Relaxed structures from a DFT study of HCl adsorbed on Si-terminated IrSi(011) (axes b < a < c)

They can include metastable forms and reference structures, such as a clean host or a free molecule. Learned potentials proposed many of the starting structures, and made any amorphous part.

A slab (ClHIr48Si48), relaxed in rev-vdW-DF2 with the first 48 atoms held:
98
Lattice="13.176 0 0 -5.5698 11.9409 0 0 0 22.5" pbc="T T F"
Si 6.923 2.416 6
Si -0.296 2.818 6
Si 2.237 5.401 6
Si 8.194 5.803 6
Si -2.449 8.386 6
Si 3.507 8.788 6
Si 6.04 11.371 6
Si -1.179 11.774 6
Ir 0.398 0.6 6.788
Ir 4.62 2.107 6.788
Ir 8.888 3.585 6.788
Ir -0.066 5.092 6.788
Ir 4.201 6.571 6.788
Ir 8.423 8.078 6.788
Ir -0.485 9.556 6.788
Ir 3.737 11.063 6.788
Ir 6.696 0.194 7.05
Ir 10.963 1.672 7.05
Ir 2.009 3.179 7.05
Ir 6.277 4.657 7.05
Ir -2.677 6.164 7.05
Ir 1.59 7.643 7.05
Ir 5.812 9.15 7.05
Ir -3.096 10.628 7.05
Si 2.703 0.961 7.837
Si 8.66 1.364 7.837
Si 11.193 3.947 7.837
Si 3.973 4.349 7.837
Si 6.506 6.932 7.837
Si -0.713 7.334 7.837
Si 1.82 9.917 7.837
Si 7.777 10.319 7.837
Si 12.434 0.724 8.916
Si 5.215 1.126 8.916
Si 7.747 3.709 8.916
Si 0.528 4.111 8.916
Si 3.061 6.694 8.916
Si 9.018 7.096 8.916
Si -1.625 9.68 8.916
Si 4.331 10.082 8.916
Ir 10.131 0.415 9.704
Ir 1.222 1.894 9.704
Ir 5.444 3.401 9.704
Ir 9.712 4.879 9.704
Ir 0.758 6.386 9.704
Ir 5.025 7.864 9.704
Ir -3.929 9.371 9.704
Ir 0.339 10.849 9.704
Ir 7.525 1.505 9.911
Ir -1.375 2.978 9.912
Ir 2.839 4.49 9.912
Ir 7.114 5.963 9.913
Ir -1.849 7.473 9.909
Ir 2.427 8.949 9.913
Ir 6.641 10.46 9.911
Ir -2.26 11.934 9.917
Si 3.516 2.275 10.748
Si 9.507 2.654 10.749
Si -1.17 5.259 10.749
Si 7.319 8.245 10.748
Si 0.132 8.623 10.749
Si -4.554 11.61 10.746
Si 4.82 5.639 10.75
Si 2.632 11.23 10.751
Si 0.126 2.167 11.882
Si 6.157 2.522 11.884
Si 8.617 5.15 11.883
Si 1.47 5.508 11.884
Si 3.928 8.137 11.884
Si -3.214 8.494 11.881
Si -0.755 11.121 11.881
Si 5.274 11.477 11.883
Ir 6.868 0.311 12.598
Ir 10.999 1.873 12.597
Ir 2.18 3.296 12.598
Ir 6.311 4.859 12.598
Ir -2.505 6.281 12.595
Ir 1.624 7.845 12.601
Ir 5.983 9.264 12.596
Ir -3.053 10.821 12.623
Ir 4.218 1.371 12.811
Ir 8.394 2.908 12.815
Ir -0.469 4.355 12.815
Ir 3.706 5.893 12.816
Ir 8.02 7.339 12.811
Ir -0.975 8.877 12.816
Ir 3.335 10.327 12.818
Ir 7.513 11.861 12.812
Si 9.119 0.669 13.42
Si 1.88 1.085 13.413
Si 4.432 3.653 13.42
Si 10.373 4.067 13.418
Si -0.254 6.637 13.422
Si 5.686 7.052 13.418
Si 8.234 9.621 13.42
Si 1.003 10.039 13.421
H -2.12 10.657 14.857
Cl -1.601 10.633 16.087

A slab (ClHIr48Si48), relaxed in rev-vdW-DF2 with the first 48 atoms held:
98
Lattice="13.176 0 0 -5.5698 11.9409 0 0 0 22.5" pbc="T T F"
Si 6.923 2.416 6
Si -0.296 2.818 6
Si 2.237 5.401 6
Si 8.194 5.803 6
Si -2.449 8.386 6
Si 3.507 8.788 6
Si 6.04 11.371 6
Si -1.179 11.774 6
Ir 0.398 0.6 6.788
Ir 4.62 2.107 6.788
Ir 8.888 3.585 6.788
Ir -0.066 5.092 6.788
Ir 4.201 6.571 6.788
Ir 8.423 8.078 6.788
Ir -0.485 9.556 6.788
Ir 3.737 11.063 6.788
Ir 6.696 0.194 7.05
Ir 10.963 1.672 7.05
Ir 2.009 3.179 7.05
Ir 6.277 4.657 7.05
Ir -2.677 6.164 7.05
Ir 1.59 7.643 7.05
Ir 5.812 9.15 7.05
Ir -3.096 10.628 7.05
Si 2.703 0.961 7.837
Si 8.66 1.364 7.837
Si 11.193 3.947 7.837
Si 3.973 4.349 7.837
Si 6.506 6.932 7.837
Si -0.713 7.334 7.837
Si 1.82 9.917 7.837
Si 7.777 10.319 7.837
Si 12.434 0.724 8.916
Si 5.215 1.126 8.916
Si 7.747 3.709 8.916
Si 0.528 4.111 8.916
Si 3.061 6.694 8.916
Si 9.018 7.096 8.916
Si -1.625 9.68 8.916
Si 4.331 10.082 8.916
Ir 10.131 0.415 9.704
Ir 1.222 1.894 9.704
Ir 5.444 3.401 9.704
Ir 9.712 4.879 9.704
Ir 0.758 6.386 9.704
Ir 5.025 7.864 9.704
Ir -3.929 9.371 9.704
Ir 0.339 10.849 9.704
Ir 7.526 1.504 9.917
Ir -1.375 2.978 9.912
Ir 2.84 4.49 9.913
Ir 7.114 5.963 9.911
Ir -1.848 7.476 9.913
Ir 2.428 8.948 9.911
Ir 6.642 10.461 9.912
Ir -2.26 11.931 9.909
Si 3.514 2.272 10.75
Si 9.507 2.655 10.748
Si 7.318 8.245 10.749
Si 0.134 8.626 10.747
Si 2.632 11.229 10.746
Si -4.554 11.611 10.749
Si -1.172 5.26 10.75
Si 4.82 5.64 10.751
Si 0.126 2.169 11.884
Si 6.154 2.525 11.882
Si 8.615 5.154 11.884
Si 1.47 5.507 11.884
Si 3.928 8.139 11.884
Si -3.219 8.494 11.883
Si -0.757 11.127 11.882
Si 5.273 11.479 11.882
Ir 6.853 0.316 12.624
Ir 10.997 1.877 12.599
Ir 2.178 3.296 12.602
Ir 6.31 4.863 12.598
Ir -2.509 6.282 12.599
Ir 1.622 7.846 12.596
Ir 5.98 9.268 12.597
Ir -3.063 10.833 12.595
Ir 4.212 1.377 12.817
Ir 8.391 2.91 12.811
Ir -0.471 4.358 12.816
Ir 3.704 5.896 12.818
Ir 8.019 7.344 12.815
Ir -0.983 8.879 12.811
Ir 3.329 10.33 12.813
Ir 7.507 11.865 12.816
Si 9.12 0.67 13.413
Si 1.878 1.084 13.422
Si 4.429 3.66 13.422
Si 10.369 4.069 13.42
Si -0.257 6.641 13.418
Si 5.684 7.055 13.42
Si 8.233 9.627 13.418
Si 0.994 10.037 13.42
H 6.312 1.07 14.855
Cl 6.066 1.52 16.089

A slab (ClHIr48Si48), relaxed in rev-vdW-DF2 with the first 48 atoms held:
98
Lattice="13.176 0 0 -5.5698 11.9409 0 0 0 22.5" pbc="T T F"
Si 6.923 2.416 6
Si -0.296 2.818 6
Si 2.237 5.401 6
Si 8.194 5.803 6
Si -2.449 8.386 6
Si 3.507 8.788 6
Si 6.04 11.371 6
Si -1.179 11.774 6
Ir 0.398 0.6 6.788
Ir 4.62 2.107 6.788
Ir 8.888 3.585 6.788
Ir -0.066 5.092 6.788
Ir 4.201 6.571 6.788
Ir 8.423 8.078 6.788
Ir -0.485 9.556 6.788
Ir 3.737 11.063 6.788
Ir 6.696 0.194 7.05
Ir 10.963 1.672 7.05
Ir 2.009 3.179 7.05
Ir 6.277 4.657 7.05
Ir -2.677 6.164 7.05
Ir 1.59 7.643 7.05
Ir 5.812 9.15 7.05
Ir -3.096 10.628 7.05
Si 2.703 0.961 7.837
Si 8.66 1.364 7.837
Si 11.193 3.947 7.837
Si 3.973 4.349 7.837
Si 6.506 6.932 7.837
Si -0.713 7.334 7.837
Si 1.82 9.917 7.837
Si 7.777 10.319 7.837
Si 12.434 0.724 8.916
Si 5.215 1.126 8.916
Si 7.747 3.709 8.916
Si 0.528 4.111 8.916
Si 3.061 6.694 8.916
Si 9.018 7.096 8.916
Si -1.625 9.68 8.916
Si 4.331 10.082 8.916
Ir 10.131 0.415 9.704
Ir 1.222 1.894 9.704
Ir 5.444 3.401 9.704
Ir 9.712 4.879 9.704
Ir 0.758 6.386 9.704
Ir 5.025 7.864 9.704
Ir -3.929 9.371 9.704
Ir 0.339 10.849 9.704
Ir 7.525 1.505 9.913
Ir -1.375 2.977 9.911
Ir 2.839 4.49 9.912
Ir 7.113 5.961 9.909
Ir -1.847 7.474 9.917
Ir 2.428 8.948 9.912
Ir 6.643 10.46 9.913
Ir -2.259 11.934 9.911
Si 3.514 2.275 10.749
Si 9.506 2.656 10.748
Si -1.171 5.259 10.746
Si 4.819 5.641 10.749
Si 7.318 8.243 10.75
Si 0.134 8.626 10.748
Si 2.631 11.23 10.75
Si -4.553 11.61 10.751
Si 0.124 2.168 11.883
Si 6.154 2.523 11.883
Si 8.615 5.156 11.881
Si 1.47 5.508 11.882
Si 3.929 8.139 11.884
Si -3.219 8.495 11.882
Si -0.758 11.124 11.884
Si 5.272 11.477 11.884
Ir 6.864 0.311 12.599
Ir 10.995 1.875 12.595
Ir 2.177 3.297 12.597
Ir 6.31 4.862 12.595
Ir -2.52 6.285 12.623
Ir 1.624 7.847 12.598
Ir 5.981 9.266 12.602
Ir -3.063 10.833 12.598
Ir 4.215 1.373 12.815
Ir 8.389 2.908 12.811
Ir -0.474 4.359 12.812
Ir 3.704 5.894 12.815
Ir 8.015 7.347 12.817
Ir -0.982 8.88 12.811
Ir 3.332 10.328 12.816
Ir 7.508 11.866 12.818
Si 9.116 0.67 13.418
Si 1.88 1.084 13.42
Si 4.429 3.656 13.418
Si 10.367 4.066 13.419
Si -0.253 6.64 13.413
Si 5.681 7.053 13.422
Si 8.232 9.63 13.422
Si 0.996 10.038 13.42
H -3.068 7.028 14.857
Cl -3.32 7.464 16.094

A slab (ClHIr48Si48), relaxed in rev-vdW-DF2 with the first 48 atoms held:
98
Lattice="13.176 0 0 -5.5698 11.9409 0 0 0 22.5" pbc="T T F"
Si 6.923 2.416 6
Si -0.296 2.818 6
Si 2.237 5.401 6
Si 8.194 5.803 6
Si -2.449 8.386 6
Si 3.507 8.788 6
Si 6.04 11.371 6
Si -1.179 11.774 6
Ir 0.398 0.6 6.788
Ir 4.62 2.107 6.788
Ir 8.888 3.585 6.788
Ir -0.066 5.092 6.788
Ir 4.201 6.571 6.788
Ir 8.423 8.078 6.788
Ir -0.485 9.556 6.788
Ir 3.737 11.063 6.788
Ir 6.696 0.194 7.05
Ir 10.963 1.672 7.05
Ir 2.009 3.179 7.05
Ir 6.277 4.657 7.05
Ir -2.677 6.164 7.05
Ir 1.59 7.643 7.05
Ir 5.812 9.15 7.05
Ir -3.096 10.628 7.05
Si 2.703 0.961 7.837
Si 8.66 1.364 7.837
Si 11.193 3.947 7.837
Si 3.973 4.349 7.837
Si 6.506 6.932 7.837
Si -0.713 7.334 7.837
Si 1.82 9.917 7.837
Si 7.777 10.319 7.837
Si 12.434 0.724 8.916
Si 5.215 1.126 8.916
Si 7.747 3.709 8.916
Si 0.528 4.111 8.916
Si 3.061 6.694 8.916
Si 9.018 7.096 8.916
Si -1.625 9.68 8.916
Si 4.331 10.082 8.916
Ir 10.131 0.415 9.704
Ir 1.222 1.894 9.704
Ir 5.444 3.401 9.704
Ir 9.712 4.879 9.704
Ir 0.758 6.386 9.704
Ir 5.025 7.864 9.704
Ir -3.929 9.371 9.704
Ir 0.339 10.849 9.704
Ir 7.526 1.504 9.917
Ir -1.375 2.978 9.912
Ir 2.839 4.49 9.912
Ir 7.114 5.963 9.911
Ir -1.848 7.476 9.913
Ir 2.428 8.948 9.911
Ir 6.642 10.461 9.912
Ir -2.26 11.932 9.909
Si 3.514 2.272 10.749
Si 9.507 2.655 10.749
Si 7.318 8.245 10.749
Si 0.134 8.626 10.748
Si 2.632 11.229 10.746
Si -4.553 11.611 10.749
Si -1.172 5.26 10.75
Si 4.82 5.64 10.751
Si 0.126 2.169 11.884
Si 6.154 2.525 11.881
Si 8.615 5.154 11.884
Si 1.47 5.507 11.884
Si 3.927 8.139 11.884
Si -3.219 8.493 11.883
Si -0.758 11.126 11.882
Si 5.273 11.479 11.882
Ir 6.853 0.316 12.624
Ir 10.997 1.876 12.598
Ir 2.178 3.296 12.601
Ir 6.31 4.863 12.597
Ir -2.509 6.281 12.599
Ir 1.622 7.846 12.596
Ir 5.98 9.267 12.597
Ir -3.063 10.833 12.595
Ir 4.212 1.376 12.816
Ir 8.391 2.91 12.811
Ir -0.471 4.357 12.816
Ir 3.704 5.895 12.818
Ir 8.019 7.343 12.815
Ir -0.983 8.879 12.811
Ir 3.329 10.33 12.812
Ir 7.507 11.865 12.815
Si 9.121 0.67 13.412
Si 1.878 1.083 13.422
Si 4.43 3.659 13.421
Si 10.369 4.068 13.42
Si -0.257 6.641 13.418
Si 5.684 7.054 13.42
Si 8.232 9.627 13.418
Si 0.994 10.037 13.421
H 6.335 1.128 14.855
Cl 6.121 1.618 16.078
